Relaxed crystal structures

Sc3Bi2S (Immm), relaxed in r2SCAN:
{"group": "Immm", "cell": {"a": 3.996, "b": 5.831, "c": 12.321}, "sites": [["Sc", "2a", 0, 0, 0], ["Sc", "4i", 0, 0, 0.357], ["Bi", "4j", 0.5, 0, 0.1744], ["S", "2d", 0.5, 0, 0.5]]}

Ce3Bi2S (Immm), relaxed in r2SCAN:
{"group": "Immm", "cell": {"a": 4.464, "b": 6.409, "c": 13.46}, "sites": [["Ce", "2a", 0, 0, 0], ["Ce", "4i", 0, 0, 0.3489], ["Bi", "4j", 0.5, 0, 0.1722], ["S", "2d", 0.5, 0, 0.5]]}

Ce3As2S (Immm), relaxed in r2SCAN:
{"group": "Immm", "cell": {"a": 4.256, "b": 6.013, "c": 12.738}, "sites": [["Ce", "2a", 0, 0, 0], ["Ce", "4i", 0, 0, 0.3344], ["As", "4j", 0.5, 0, 0.1671], ["S", "2d", 0.5, 0, 0.5]]}

Sc3Bi2S (P-3m1), relaxed in r2SCAN:
{"group": "P-3m1", "cell": {"a": 4.024, "c": 10.12}, "sites": [["Sc", "1a", 0, 0, 0], ["Sc", "2d", "1/3", "2/3", 0.3638], ["Bi", "2d", "1/3", "2/3", 0.8196], ["S", "1b", 0, 0, 0.5]]}

La3Bi2S (P-3m1), relaxed in r2SCAN:
{"group": "P-3m1", "cell": {"a": 4.532, "c": 11.088}, "sites": [["La", "1a", 0, 0, 0], ["La", "2d", "1/3", "2/3", 0.356], ["Bi", "2d", "1/3", "2/3", 0.821], ["S", "1b", 0, 0, 0.5]]}

Sc3Bi2Te (P-3m1), relaxed in r2SCAN:
{"group": "P-3m1", "cell": {"a": 4.217, "c": 10.367}, "sites": [["Sc", "1a", 0, 0, 0], ["Sc", "2d", "1/3", "2/3", 0.3317], ["Bi", "2d", "1/3", "2/3", 0.8322], ["Te", "1b", 0, 0, 0.5]]}

Sc3Bi2P (P-3m1), relaxed in r2SCAN:
{"group": "P-3m1", "cell": {"a": 4.027, "c": 10.257}, "sites": [["Sc", "1a", 0, 0, 0], ["Sc", "2d", "1/3", "2/3", 0.363], ["Bi", "2d", "1/3", "2/3", 0.8215], ["P", "1b", 0, 0, 0.5]]}

Sc3Bi2S (Immm), relaxed in PBEsol:
{"group": "Immm", "cell": {"a": 3.914, "b": 5.745, "c": 12.293}, "sites": [["Sc", "2a", 0, 0, 0], ["Sc", "4i", 0, 0, 0.3607], ["Bi", "4j", 0.5, 0, 0.1762], ["S", "2d", 0.5, 0, 0.5]]}
